Relaxed structures: Fm-3m HfC(100) on P6/mmm ZrB2(0001)

5 cells of HfC(100) on 6 of ZrB2(0001), with [011] along [11-20]; the film is strained by +0.4% and −3.4% in the plane and +0.6% along its normal. The learned potential PET-MAD placed the film on the substrate, for up to three pairs of terminations. DFT then relaxed up to 6 Å on each side of the interface, with the rest of the substrate held and the rest of the film rigid, and the same atoms of each slab alone.

The interface (48 B, 25 C, 25 Hf and 24 Zr atoms), relaxed in r2SCAN+rVV10:
122
Lattice="3.1646 0 0 0 16.4436 0 0 0 38.4" pbc="T T F"
B 1.582 0.911 7.212
B 0.002 1.825 7.212
B 3.164 3.652 7.212
B 1.584 4.566 7.212
B 1.582 6.392 7.212
B 0.002 7.306 7.212
B 3.164 9.133 7.212
B 1.584 10.047 7.212
B 1.582 11.873 7.212
B 0.002 12.787 7.212
B 3.164 14.614 7.212
B 1.584 15.528 7.212
Zr 1.582 2.739 8.846
Zr 3.164 5.479 8.846
Zr 1.582 8.22 8.846
Zr 3.164 10.96 8.846
Zr 1.582 13.701 8.846
Zr 3.164 16.442 8.846
B 1.582 0.913 10.634
B 0 1.826 10.634
B 0 3.653 10.634
B 1.582 4.566 10.634
B 1.582 6.394 10.634
B 0 7.307 10.634
B 0 9.134 10.634
B 1.582 10.048 10.634
B 1.582 11.875 10.634
B 0 12.788 10.634
B 0 14.616 10.634
B 1.582 15.529 10.634
Zr 0 0 12.398
Zr 1.582 2.741 12.398
Zr 0 5.481 12.398
Zr 1.582 8.222 12.398
Zr 0 10.962 12.398
Zr 1.582 13.703 12.398
B 1.582 0.913 14.172
B 0 1.827 14.172
B 0 3.654 14.172
B 1.582 4.568 14.172
B 1.582 6.395 14.172
B 0 7.308 14.172
B 0 9.135 14.172
B 1.582 10.049 14.172
B 1.582 11.876 14.172
B 0 12.79 14.172
B 0 14.617 14.172
B 1.582 15.53 14.172
Zr 1.583 8.209 15.917
Zr 0 10.962 15.883
Zr 1.583 13.716 15.917
Zr 0 0.002 15.967
Zr 1.583 2.74 15.986
Zr 0 5.479 15.967
B 0.001 9.146 17.626
B 1.583 10.062 17.604
B 1.583 11.862 17.604
B 0.001 12.779 17.627
B 0.001 7.343 17.73
B 0.001 14.582 17.73
B 1.583 0.891 17.794
B 0.001 1.801 17.805
B 0.001 3.68 17.805
B 1.583 4.59 17.794
B 1.583 6.432 17.76
B 1.583 15.492 17.76
Zr 0.001 10.962 19.315
Zr 1.583 8.457 19.407
Zr 1.583 13.467 19.407
Zr 1.583 2.74 19.514
Zr 0.002 5.622 19.565
Zr 0.002 16.302 19.565
C 0.003 9.291 21.336
C 0.003 12.632 21.336
C 0.004 2.739 21.737
Hf 1.585 10.962 21.884
C 0.004 5.98 21.956
C 0.004 15.943 21.956
Hf 1.587 1.117 22.099
Hf 1.587 4.363 22.099
Hf 1.587 7.56 22.059
Hf 1.587 14.363 22.06
C 1.587 10.962 24.146
C 1.587 7.688 24.241
C 1.587 14.236 24.241
C 1.587 1.108 24.301
C 1.587 4.372 24.301
Hf 0.005 6.018 24.329
Hf 0.005 9.321 24.333
Hf 0.005 12.602 24.333
Hf 0.005 15.905 24.329
Hf 0.005 2.74 24.362
Hf 1.587 1.095 26.617
C 0.005 2.74 26.617
Hf 1.587 4.384 26.617
C 0.005 6.029 26.617
Hf 1.587 7.673 26.617
C 0.005 9.317 26.617
Hf 1.587 10.962 26.617
C 0.005 12.606 26.617
Hf 1.587 14.25 26.617
C 0.005 15.895 26.617
Hf 0.005 2.74 28.903
Hf 0.005 6.029 28.903
Hf 0.005 9.318 28.903
Hf 0.005 12.606 28.903
Hf 0.005 15.895 28.903
C 1.585 1.093 28.961
C 1.585 4.382 28.961
C 1.585 7.67 28.961
C 1.585 10.959 28.961
C 1.585 14.248 28.961
Hf 1.586 1.095 31.175
Hf 1.586 4.383 31.175
Hf 1.586 7.672 31.175
Hf 1.586 10.961 31.175
Hf 1.586 14.25 31.175
C 0.003 2.737 31.26
C 0.003 6.026 31.26
C 0.003 9.314 31.26
C 0.003 12.603 31.26
C 0.003 15.892 31.26

The strained slab of Fm-3m HfC(100) alone (25 C and 25 Hf atoms), relaxed in r2SCAN+rVV10:
50
Lattice="3.1646 0 0 0 16.4436 0 0 0 22.4" pbc="T T F"
C 0.011 2.737 6.541
C 0.011 6.026 6.541
C 0.011 9.315 6.541
C 0.011 12.604 6.541
C 0.011 15.892 6.541
Hf 1.594 1.094 6.619
Hf 1.594 4.383 6.619
Hf 1.594 7.672 6.619
Hf 1.594 10.96 6.619
Hf 1.594 14.249 6.619
C 1.594 1.094 8.858
Hf 0.012 2.738 8.889
C 1.594 4.383 8.858
Hf 0.012 6.027 8.889
C 1.594 7.671 8.858
Hf 0.012 9.316 8.889
C 1.594 10.96 8.858
Hf 0.012 12.604 8.889
C 1.594 14.249 8.858
Hf 0.012 15.893 8.889
Hf 1.594 1.094 11.2
C 0.012 2.738 11.2
Hf 1.594 4.383 11.2
C 0.012 6.027 11.2
Hf 1.594 7.671 11.2
C 0.012 9.316 11.2
Hf 1.594 10.96 11.2
C 0.012 12.604 11.2
Hf 1.594 14.249 11.2
C 0.012 15.893 11.2
C 1.591 1.091 13.544
Hf 0.012 2.739 13.486
C 1.591 4.38 13.544
Hf 0.012 6.027 13.486
C 1.591 7.669 13.544
Hf 0.012 9.316 13.486
C 1.591 10.957 13.544
Hf 0.012 12.605 13.486
C 1.591 14.246 13.544
Hf 0.012 15.893 13.486
Hf 1.593 1.093 15.758
C 0.01 2.735 15.843
Hf 1.593 4.382 15.758
C 0.01 6.024 15.843
Hf 1.593 7.671 15.758
C 0.01 9.313 15.843
Hf 1.593 10.959 15.758
C 0.01 12.601 15.843
Hf 1.593 14.248 15.758
C 0.01 15.89 15.843

The interface (48 B, 25 C, 25 Hf and 24 Zr atoms), relaxed in r2SCAN+rVV10:
122
Lattice="3.1646 0 0 0 16.4436 0 0 0 38.4" pbc="T T F"
Zr 3.162 0.001 7.393
Zr 1.579 2.741 7.393
Zr 3.162 5.482 7.393
Zr 1.579 8.222 7.393
Zr 3.162 10.963 7.393
Zr 1.579 13.704 7.393
B 1.581 0.912 9.098
B 3.163 1.824 9.098
B 3.163 3.652 9.098
B 1.58 4.565 9.098
B 1.581 6.393 9.098
B 3.163 7.305 9.098
B 3.163 9.133 9.098
B 1.58 10.046 9.098
B 1.581 11.874 9.098
B 3.163 12.787 9.098
B 3.163 14.615 9.098
B 1.58 15.527 9.098
Zr 3.163 -0.001 10.907
Zr 1.581 2.74 10.907
Zr 3.163 5.48 10.907
Zr 1.581 8.221 10.907
Zr 3.163 10.961 10.907
Zr 1.581 13.702 10.907
B 1.582 0.913 12.662
B 0 1.827 12.662
B 0 3.654 12.662
B 1.582 4.568 12.662
B 1.582 6.395 12.662
B 0 7.308 12.662
B 0 9.135 12.662
B 1.582 10.049 12.662
B 1.582 11.876 12.662
B 0 12.79 12.662
B 0 14.617 12.662
B 1.582 15.53 12.662
Zr 0 0 14.436
Zr 1.582 2.741 14.436
Zr 0 5.481 14.436
Zr 1.582 8.222 14.436
Zr 0 10.962 14.436
Zr 1.582 13.703 14.436
B 1.582 11.869 16.144
B 1.582 15.537 16.144
B 1.582 0.927 16.194
B 0 1.84 16.233
B 1.582 4.562 16.23
B 1.582 6.401 16.231
B 0 9.122 16.235
B 1.582 10.035 16.195
B 0 12.787 16.168
B 0 14.62 16.168
B 0 3.647 16.271
B 0 7.315 16.273
Zr 0 10.987 17.874
Zr 1.582 13.705 17.89
Zr 0 16.421 17.874
Zr 0 5.48 18.014
Zr 1.582 2.692 18.131
Zr 1.582 8.268 18.135
B 1.582 11.966 19.449
B 1.582 15.445 19.45
B 1.582 0.686 19.629
B 1.582 4.596 19.601
B 1.582 6.353 19.601
B 1.582 10.28 19.624
B 0 12.819 19.802
B 0 14.591 19.802
B 0 1.433 19.956
B 0 9.551 19.967
B 0 3.785 20.117
B 0 7.155 20.125
C 0 13.704 21.351
C 3.164 0.677 21.664
Hf 1.582 2.268 21.716
Hf 1.582 8.694 21.715
C 3.164 10.286 21.665
Hf 1.582 11.999 21.729
Hf 1.582 15.408 21.729
C 3.164 3.893 21.78
C 3.164 7.07 21.784
Hf 1.581 5.481 21.888
Hf 3.164 0.575 24.03
C 1.582 2.2 24.019
C 1.582 8.763 24.018
Hf 3.164 10.389 24.029
C 1.582 12.054 23.974
Hf 3.164 13.704 24.036
C 1.582 15.353 23.975
Hf 3.164 3.823 24.072
C 1.582 5.481 24.075
Hf 3.164 7.14 24.071
C 3.164 0.549 26.357
Hf 1.582 2.193 26.357
C 3.164 3.837 26.357
Hf 1.582 5.482 26.357
C 3.164 7.126 26.357
Hf 1.582 8.77 26.357
C 3.164 10.415 26.357
Hf 1.582 12.059 26.357
C 3.164 13.704 26.357
Hf 1.582 15.348 26.357
Hf 0 0.549 28.642
Hf 0 3.838 28.642
Hf 0 7.127 28.642
Hf 0 10.415 28.642
Hf 0 13.704 28.642
C 1.579 2.191 28.7
C 1.579 5.479 28.7
C 1.579 8.768 28.7
C 1.579 12.057 28.7
C 1.579 15.345 28.7
Hf 1.581 2.192 30.914
Hf 1.581 5.481 30.914
Hf 1.581 8.77 30.914
Hf 1.581 12.058 30.914
Hf 1.581 15.347 30.914
C 3.163 0.546 31
C 3.163 3.834 31
C 3.163 7.123 31
C 3.163 10.412 31
C 3.163 13.7 31
